Relaxed crystal structures

SrMg5Bi4 (P-3m1), relaxed in r2SCAN+rVV10:
{"group": "P-3m1", "cell": {"a": 4.722, "c": 15.326}, "sites": [["Sr", "1a", 0, 0, 0], ["Mg", "1b", 0, 0, 0.5], ["Mg", "2d", "1/3", "2/3", 0.1979], ["Mg", "2d", "1/3", "2/3", 0.6749], ["Bi", "2d", "1/3", "2/3", 0.3933], ["Bi", "2d", "1/3", "2/3", 0.8673]]}

K2SnBi2 (Ibam), relaxed in r2SCAN+rVV10:
{"group": "Ibam", "cell": {"a": 7.553, "b": 14.516, "c": 7.549}, "sites": [["K", "8j", 0.1727, 0.367, 0], ["Sn", "4a", 0, 0, 0.25], ["Bi", "8j", 0.1876, 0.1189, 0]]}

Ba2HgBi2 (Ibam), relaxed in r2SCAN+rVV10:
{"group": "Ibam", "cell": {"a": 7.395, "b": 14.579, "c": 7.314}, "sites": [["Ba", "8j", 0.2114, 0.3664, 0], ["Hg", "4a", 0, 0, 0.25], ["Bi", "8j", 0.2231, 0.1202, 0]]}

Ba2CdBi2 (Ibam), relaxed in r2SCAN+rVV10:
{"group": "Ibam", "cell": {"a": 7.447, "b": 14.585, "c": 7.24}, "sites": [["Ba", "8j", 0.2031, 0.3636, 0], ["Cd", "4a", 0, 0, 0.25], ["Bi", "8j", 0.2203, 0.1179, 0]]}

CsBaGaBi2 (Ima2), relaxed in r2SCAN+rVV10:
{"group": "Ima2", "cell": {"a": 7.214, "b": 14.954, "c": 7.586}, "sites": [["Cs", "4b", 0.25, 0.3531, 0.19], ["Ba", "4b", 0.25, 0.632, 0.8009], ["Ga", "4a", 0, 0, -0.0092], ["Bi", "4b", 0.25, 0.0983, 0.2006], ["Bi", "4b", 0.25, 0.8864, 0.8153]]}

NaBa4TlBi4 (I222), relaxed in r2SCAN+rVV10:
{"group": "I222", "cell": {"a": 7.536, "b": 14.666, "c": 7.304}, "sites": [["Ba", "8k", 0.1994, 0.3633, 0.2494], ["Tl", "2a", 0, 0, 0], ["Na", "2c", 0, 0, 0.5], ["Bi", "8k", 0.2259, 0.1216, 0.2401]]}

Ba4CaHgBi4 (I222), relaxed in PBEsol:
{"group": "I222", "cell": {"a": 7.603, "b": 14.519, "c": 7.21}, "sites": [["Ba", "8k", 0.1925, 0.3614, 0.2621], ["Hg", "2a", 0, 0, 0], ["Ca", "2c", 0, 0, 0.5], ["Bi", "8k", 0.2281, 0.1197, 0.2439]]}

Ba2CdBi2 (Ibam), relaxed in PBEsol:
{"group": "Ibam", "cell": {"a": 7.391, "b": 14.476, "c": 7.188}, "sites": [["Ba", "8j", 0.2045, 0.3644, 0], ["Cd", "4a", 0, 0, 0.25], ["Bi", "8j", 0.2206, 0.1186, 0]]}

Ba4SrCdBi4 (I222), relaxed in PBEsol:
{"group": "I222", "cell": {"a": 7.808, "b": 14.372, "c": 7.325}, "sites": [["Ba", "8k", 0.1801, 0.3604, 0.2606], ["Cd", "2a", 0, 0, 0], ["Sr", "2c", 0, 0, 0.5], ["Bi", "8k", 0.2327, 0.1188, 0.2321]]}

Ba4CaCdBi4 (I222), relaxed in PBEsol:
{"group": "I222", "cell": {"a": 7.648, "b": 14.473, "c": 7.211}, "sites": [["Ba", "8k", 0.187, 0.3601, 0.2587], ["Cd", "2a", 0, 0, 0], ["Ca", "2c", 0, 0, 0.5], ["Bi", "8k", 0.2269, 0.1182, 0.2412]]}

Ba4CaCdBi4 (I222), relaxed in r2SCAN+rVV10:
{"group": "I222", "cell": {"a": 7.685, "b": 14.605, "c": 7.272}, "sites": [["Ba", "8k", 0.187, 0.3595, 0.2585], ["Cd", "2a", 0, 0, 0], ["Ca", "2c", 0, 0, 0.5], ["Bi", "8k", 0.2259, 0.1178, 0.2415]]}
